Relaxed crystal structures

Cu6Sn (R-3m), relaxed in r2SCAN:
{"group": "R-3m", "cell": {"a": 7.053, "c": 6.503}, "sites": [["Cu", "18h", 0.1196, 0.8804, 0.6537], ["Sn", "3a", 0, 0, 0]]}

Cu6Sn (P63/m), relaxed in r2SCAN:
{"group": "P6_3/m", "cell": {"a": 6.964, "c": 4.297}, "sites": [["Sn", "2c", "1/3", "2/3", 0.25], ["Cu", "6h", 0.7737, 0.8135, 0.25], ["Cu", "6h", 0.907, 0.533, 0.25]]}

Cu6Sn (P312), relaxed in r2SCAN:
{"group": "P312", "cell": {"a": 4.342, "c": 64.349}, "sites": [["Cu", "6l", 0.6666, 0, 0.0162], ["Cu", "2g", 0, 0, 0.0484], ["Cu", "2h", "1/3", "2/3", 0.0485], ["Cu", "2i", "2/3", "1/3", 0.0485], ["Cu", "6l", 0.3334, 0, 0.0808], ["Cu", "6l", 0.6664, 0, 0.1131], ["Cu", "2g", 0, 0, 0.1453], ["Cu", "2h", "1/3", "2/3", 0.1454], ["Cu", "2i", "2/3", "1/3", 0.1454], ["Cu", "6l", 0.3335, 0.0001, 0.1777], ["Cu", "6l", 0.6665, -0.0002, 0.21], ["Cu", "2g", 0, 0, 0.2424], ["Cu", "2h", "1/3", "2/3", 0.2423], ["Cu", "2i", "2/3", "1/3", 0.2421], ["Cu", "6l", 0.3362, 0.0041, 0.2745], ["Cu", "2i", "2/3", "1/3", 0.3087], ["Sn", "2h", "1/3", "2/3", 0.3098], ["Sn", "2i", "2/3", "1/3", 0.3503], ["Sn", "2h", "1/3", "2/3", 0.3868], ["Sn", "2i", "2/3", "1/3", 0.4244], ["Sn", "2h", "1/3", "2/3", 0.4622], ["Sn", "1f", "2/3", "1/3", 0.5], ["Cu", "2g", 0, 0, 0.3278], ["Cu", "2g", 0, 0, 0.3669], ["Cu", "2g", 0, 0, 0.405], ["Cu", "2g", 0, 0, 0.443], ["Cu", "2g", 0, 0, 0.481]]}

Cu6Sn (P21/m), relaxed in r2SCAN:
{"group": "P2_1/m", "cell": {"a": 4.308, "b": 5.125, "c": 42.754, "beta": 91.97}, "sites": [["Cu", "2a", 0, 0, 0], ["Cu", "2e", 0.5001, 0.25, 0], ["Cu", "4f", 0.3598, 0, 0.0485], ["Cu", "2e", 0.86, 0.25, 0.0484], ["Cu", "2e", 0.8595, 0.75, 0.0483], ["Cu", "4f", 0.7202, 0, 0.0968], ["Cu", "2e", 0.2195, 0.25, 0.0969], ["Cu", "2e", 0.2191, 0.75, 0.0968], ["Cu", "4f", 0.0796, 0.0002, 0.1454], ["Cu", "2e", 0.5795, 0.25, 0.1451], ["Cu", "2e", 0.5793, 0.75, 0.1451], ["Cu", "4f", 0.4405, 0.0001, 0.1937], ["Cu", "2e", 0.9387, 0.25, 0.1937], ["Cu", "2e", 0.9384, 0.75, 0.1935], ["Cu", "4f", 0.7998, 0.0026, 0.242], ["Cu", "2e", 0.3003, 0.25, 0.2418], ["Cu", "2e", 0.2976, 0.75, 0.2415], ["Cu", "4f", 0.1642, -0.0049, 0.2905], ["Cu", "2e", 0.6625, 0.75, 0.2892], ["Sn", "2e", 0.6711, 0.25, 0.3081], ["Sn", "2e", 0.197, 0.75, 0.3475], ["Cu", "2e", 0.1848, 0.25, 0.346], ["Cu", "4f", 0.7041, 0.005, 0.3739], ["Sn", "2e", 0.2167, 0.25, 0.4062], ["Sn", "2e", 0.725, 0.75, 0.4305], ["Cu", "4f", 0.2349, -0.0034, 0.4594], ["Sn", "2e", 0.7441, 0.25, 0.4854]]}

Cu6Sn (P-3), relaxed in r2SCAN:
{"group": "P-3", "cell": {"a": 4.407, "c": 60.653}, "sites": [["Cu", "6g", 0.6668, 0.0003, 0.0169], ["Cu", "2c", 0, 0, 0.0508], ["Cu", "2d", "1/3", "2/3", 0.0508], ["Cu", "2d", "2/3", "1/3", 0.0509], ["Cu", "6g", 0.333, -0.0003, 0.0847], ["Cu", "6g", 0.6667, 0.0003, 0.1186], ["Cu", "2c", 0, 0, 0.1524], ["Cu", "2d", "1/3", "2/3", 0.1524], ["Cu", "2d", "2/3", "1/3", 0.1525], ["Cu", "6g", 0.3325, -0.0008, 0.1863], ["Cu", "6g", 0.6667, 0.0011, 0.2202], ["Cu", "2c", 0, 0, 0.2539], ["Cu", "2d", "1/3", "2/3", 0.2539], ["Cu", "2d", "2/3", "1/3", 0.2544], ["Cu", "6g", 0.3298, -0.0033, 0.2879], ["Cu", "6g", 0.6664, 0.0004, 0.3217], ["Sn", "2d", "2/3", "1/3", 0.3592], ["Sn", "2c", 0, 0, 0.3793], ["Sn", "2c", 0, 0, 0.4261], ["Sn", "2d", "1/3", "2/3", 0.4444], ["Sn", "2d", "1/3", "2/3", 0.4909]]}

Cu6Sn (R-3), relaxed in r2SCAN:
{"group": "R-3", "cell": {"a": 6.943, "c": 6.489}, "sites": [["Sn", "3a", 0, 0, 0], ["Cu", "18f", 0.4331, 0.1406, -0.0097]]}

Cu6Sn (P3), relaxed in r2SCAN:
{"group": "P3", "cell": {"a": 4.407, "c": 67.231}, "sites": [["Cu", "3d", 0.6651, -0.0012, 0], ["Cu", "1a", 0, 0, 0.0303], ["Cu", "1b", "1/3", "2/3", 0.0309], ["Cu", "1c", "2/3", "1/3", 0.0303], ["Cu", "3d", 0.3334, 0.001, 0.061], ["Cu", "3d", 0.6661, -0.0006, 0.0916], ["Cu", "1a", 0, 0, 0.1222], ["Cu", "1b", "1/3", "2/3", 0.1222], ["Cu", "1c", "2/3", "1/3", 0.1222], ["Cu", "3d", 0.3334, 0, 0.1527], ["Cu", "3d", 0.6666, -0.0001, 0.1833], ["Cu", "1a", 0, 0, 0.2139], ["Cu", "1b", "1/3", "2/3", 0.2139], ["Cu", "1c", "2/3", "1/3", 0.2139], ["Cu", "3d", 0.3334, 0, 0.2444], ["Cu", "3d", 0.6667, 0, 0.275], ["Cu", "1a", 0, 0, 0.3056], ["Cu", "1b", "1/3", "2/3", 0.3056], ["Cu", "1c", "2/3", "1/3", 0.3056], ["Cu", "3d", 0.3334, -0.0001, 0.3361], ["Cu", "3d", 0.6667, 0, 0.3667], ["Cu", "1a", 0, 0, 0.3973], ["Cu", "1b", "1/3", "2/3", 0.3973], ["Cu", "1c", "2/3", "1/3", 0.3973], ["Cu", "3d", 0.3334, 0, 0.4278], ["Cu", "3d", 0.6667, 0, 0.4584], ["Cu", "1a", 0, 0, 0.489], ["Cu", "1b", "1/3", "2/3", 0.489], ["Cu", "1c", "2/3", "1/3", 0.489], ["Cu", "3d", 0.3333, 0, 0.5195], ["Cu", "3d", 0.6667, 0.0001, 0.5501], ["Cu", "1a", 0, 0, 0.5807], ["Cu", "1b", "1/3", "2/3", 0.5807], ["Cu", "1c", "2/3", "1/3", 0.5807], ["Cu", "3d", 0.3336, 0.0003, 0.6113], ["Cu", "3d", 0.6668, -0.0111, 0.6419], ["Sn", "1c", "2/3", "1/3", 0.6726], ["Sn", "1c", "2/3", "1/3", 0.7147], ["Sn", "1a", 0, 0, 0.7311], ["Sn", "1a", 0, 0, 0.7732], ["Sn", "1b", "1/3", "2/3", 0.7894], ["Sn", "1b", "1/3", "2/3", 0.8313], ["Sn", "1c", "2/3", "1/3", 0.8476], ["Sn", "1c", "2/3", "1/3", 0.8895], ["Sn", "1a", 0, 0, 0.9059], ["Sn", "1a", 0, 0, 0.9482], ["Sn", "1b", "1/3", "2/3", 0.9662]]}

Cu3Sn2 (P-6m2), relaxed in r2SCAN:
{"group": "P-6m2", "cell": {"a": 4.351, "c": 5.243}, "sites": [["Cu", "2g", 0, 0, 0.2545], ["Sn", "1c", "1/3", "2/3", 0], ["Cu", "1e", "2/3", "1/3", 0], ["Sn", "1f", "2/3", "1/3", 0.5]]}

Cu17Sn16 (P-6m2), relaxed in r2SCAN:
{"group": "P-6m2", "cell": {"a": 8.329, "c": 10.07}, "sites": [["Cu", "1a", 0, 0, 0], ["Sn", "3j", 0.8225, 0.1775, 0], ["Sn", "1c", "1/3", "2/3", 0], ["Sn", "3k", 0.8322, 0.1678, 0.5], ["Sn", "1d", "1/3", "2/3", 0.5], ["Cu", "6n", 0.1646, 0.8354, 0.1247], ["Cu", "6n", 0.1681, 0.8319, 0.3755], ["Cu", "2i", "2/3", "1/3", 0.1322], ["Cu", "2i", "2/3", "1/3", 0.3764], ["Sn", "2g", 0, 0, 0.2673], ["Sn", "6n", 0.4988, 0.5012, 0.2495]]}

Cu6Sn (P3), relaxed in r2SCAN:
{"group": "P3", "cell": {"a": 4.416, "c": 65.735}, "sites": [["Cu", "3d", 0.67, 0.0082, 0], ["Cu", "1a", 0, 0, 0.0308], ["Cu", "1b", "1/3", "2/3", 0.0313], ["Cu", "1c", "2/3", "1/3", 0.0314], ["Cu", "3d", 0.3323, -0.0001, 0.0623], ["Cu", "3d", 0.6661, 0, 0.0935], ["Cu", "1a", 0, 0, 0.1247], ["Cu", "1b", "1/3", "2/3", 0.1248], ["Cu", "1c", "2/3", "1/3", 0.1248], ["Cu", "3d", 0.3332, 0.0001, 0.156], ["Cu", "3d", 0.6665, 0, 0.1872], ["Cu", "1a", 0, 0, 0.2184], ["Cu", "1b", "1/3", "2/3", 0.2184], ["Cu", "1c", "2/3", "1/3", 0.2184], ["Cu", "3d", 0.3333, 0.0001, 0.2496], ["Cu", "3d", 0.6665, -0.0001, 0.2808], ["Cu", "1a", 0, 0, 0.312], ["Cu", "1b", "1/3", "2/3", 0.312], ["Cu", "1c", "2/3", "1/3", 0.312], ["Cu", "3d", 0.3334, 0.0002, 0.3432], ["Cu", "3d", 0.6666, -0.0001, 0.3744], ["Cu", "1a", 0, 0, 0.4056], ["Cu", "1b", "1/3", "2/3", 0.4056], ["Cu", "1c", "2/3", "1/3", 0.4056], ["Cu", "3d", 0.3336, 0.0004, 0.4368], ["Cu", "3d", 0.6665, -0.0003, 0.468], ["Cu", "1a", 0, 0, 0.4993], ["Cu", "1b", "1/3", "2/3", 0.4993], ["Cu", "1c", "2/3", "1/3", 0.4992], ["Cu", "3d", 0.3341, 0.0009, 0.5304], ["Cu", "3d", 0.6666, -0.0011, 0.5617], ["Cu", "1a", 0, 0, 0.593], ["Cu", "1b", "1/3", "2/3", 0.593], ["Cu", "1c", "2/3", "1/3", 0.5925], ["Cu", "3d", 0.3404, 0.0047, 0.624], ["Cu", "1a", 0, 0, 0.6544], ["Cu", "1c", "2/3", "1/3", 0.6598], ["Sn", "1b", "1/3", "2/3", 0.6605], ["Sn", "1c", "2/3", "1/3", 0.7002], ["Sn", "1a", 0, 0, 0.7182], ["Sn", "1a", 0, 0, 0.7611], ["Sn", "1b", "1/3", "2/3", 0.7778], ["Sn", "1b", "1/3", "2/3", 0.8208], ["Sn", "1c", "2/3", "1/3", 0.8373], ["Sn", "1c", "2/3", "1/3", 0.8803], ["Sn", "1a", 0, 0, 0.8968], ["Sn", "1a", 0, 0, 0.9404], ["Sn", "1b", "1/3", "2/3", 0.967], ["Cu", "1c", "2/3", "1/3", 0.9576]]}

Cu6Sn (P-3), relaxed in r2SCAN:
{"group": "P-3", "cell": {"a": 4.332, "c": 59.185}, "sites": [["Cu", "1a", 0, 0, 0], ["Cu", "2d", "1/3", "2/3", 0], ["Cu", "6g", 0.3333, 0.0001, 0.0352], ["Cu", "6g", 0.6667, -0.0001, 0.0703], ["Cu", "2c", 0, 0, 0.1055], ["Cu", "2d", "1/3", "2/3", 0.1055], ["Cu", "2d", "2/3", "1/3", 0.1055], ["Cu", "6g", 0.3334, 0.0003, 0.1407], ["Cu", "6g", 0.6666, -0.0004, 0.1758], ["Cu", "2c", 0, 0, 0.211], ["Cu", "2d", "1/3", "2/3", 0.2111], ["Cu", "2d", "2/3", "1/3", 0.2109], ["Cu", "6g", 0.3338, 0.0015, 0.2461], ["Cu", "6g", 0.6715, 0.0024, 0.2812], ["Sn", "2d", "1/3", "2/3", 0.3186], ["Sn", "2d", "2/3", "1/3", 0.3553], ["Sn", "2d", "1/3", "2/3", 0.3972], ["Sn", "2d", "2/3", "1/3", 0.438], ["Sn", "2d", "1/3", "2/3", 0.4794], ["Cu", "2c", 0, 0, 0.334], ["Cu", "2c", 0, 0, 0.3761], ["Cu", "2c", 0, 0, 0.4174], ["Cu", "2c", 0, 0, 0.4587], ["Cu", "1b", 0, 0, 0.5]]}

Cu6Sn (P21/m), relaxed in r2SCAN:
{"group": "P2_1/m", "cell": {"a": 4.116, "b": 5.094, "c": 26.815, "beta": 94.38}, "sites": [["Cu", "2a", 0, 0, 0], ["Cu", "2e", 0.0931, 0.25, 0.1901], ["Cu", "2e", 0.1801, 0.25, 0.3638], ["Cu", "2e", 0.2639, 0.25, 0.5271], ["Cu", "2e", 0.3474, 0.25, 0.6903], ["Cu", "2e", 0.6532, 0.25, 0.3107], ["Cu", "2e", 0.7359, 0.25, 0.4728], ["Cu", "2e", 0.8202, 0.25, 0.6367], ["Cu", "4f", 0.1382, 0.0025, 0.2808], ["Cu", "4f", 0.2218, 0.5002, 0.4456], ["Cu", "4f", 0.3058, 0.0006, 0.6085], ["Cu", "4f", 0.3875, 0.5094, 0.7709], ["Cu", "4f", 0.4341, 0.5054, 0.8643], ["Sn", "2e", 0.041, 0.25, 0.0866], ["Sn", "2e", 0.4758, 0.25, 0.952], ["Sn", "2e", 0.9097, 0.25, 0.815]]}

Cu6Sn (C2/m), relaxed in r2SCAN:
{"group": "C2/m", "cell": {"a": 89.597, "b": 4.128, "c": 5.076, "beta": 91.62}, "sites": [["Cu", "2a", 0, 0, 0], ["Cu", "2c", 0, 0, 0.5], ["Sn", "4i", 0.5132, 0, 0.7564], ["Sn", "4i", 0.0265, 0, 0.2631], ["Cu", "4i", 0.5397, 0, 0.0174], ["Cu", "4i", 0.5397, 0, 0.5219], ["Sn", "4i", 0.0539, 0, 0.7764], ["Sn", "4i", 0.5657, 0, 0.2829], ["Cu", "4i", 0.0802, 0, 0.045], ["Cu", "4i", 0.0803, 0, 0.5348], ["Sn", "4i", 0.5949, 0, 0.7972], ["Cu", "4i", 0.5967, 0, 0.2981], ["Cu", "4i", 0.1081, 0, 0.0628], ["Cu", "4i", 0.1081, 0, 0.5454], ["Cu", "4i", 0.6235, 0, 0.0632], ["Cu", "4i", 0.6235, 0, 0.5586], ["Cu", "4i", 0.1325, 0, 0.3156], ["Cu", "4i", 0.1322, 0, 0.8156], ["Cu", "4i", 0.6483, 0, 0.3231], ["Cu", "4i", 0.6482, 0, 0.8232], ["Cu", "4i", 0.1567, 0, 0.077], ["Cu", "4i", 0.1566, 0, 0.5782], ["Cu", "4i", 0.6728, 0, 0.0855], ["Cu", "4i", 0.6728, 0, 0.5857], ["Cu", "4i", 0.181, 0, 0.3398], ["Cu", "4i", 0.181, 0, 0.8398], ["Cu", "4i", 0.6972, 0, 0.3481], ["Cu", "4i", 0.6972, 0, 0.848], ["Cu", "4i", 0.2053, 0, 0.1022], ["Cu", "4i", 0.2053, 0, 0.6021], ["Cu", "4i", 0.7216, 0, 0.1104], ["Cu", "4i", 0.7216, 0, 0.6105], ["Cu", "4i", 0.2297, 0, 0.3646], ["Cu", "4i", 0.2297, 0, 0.8645], ["Cu", "4i", 0.746, 0, 0.373], ["Cu", "4i", 0.746, 0, 0.873]]}
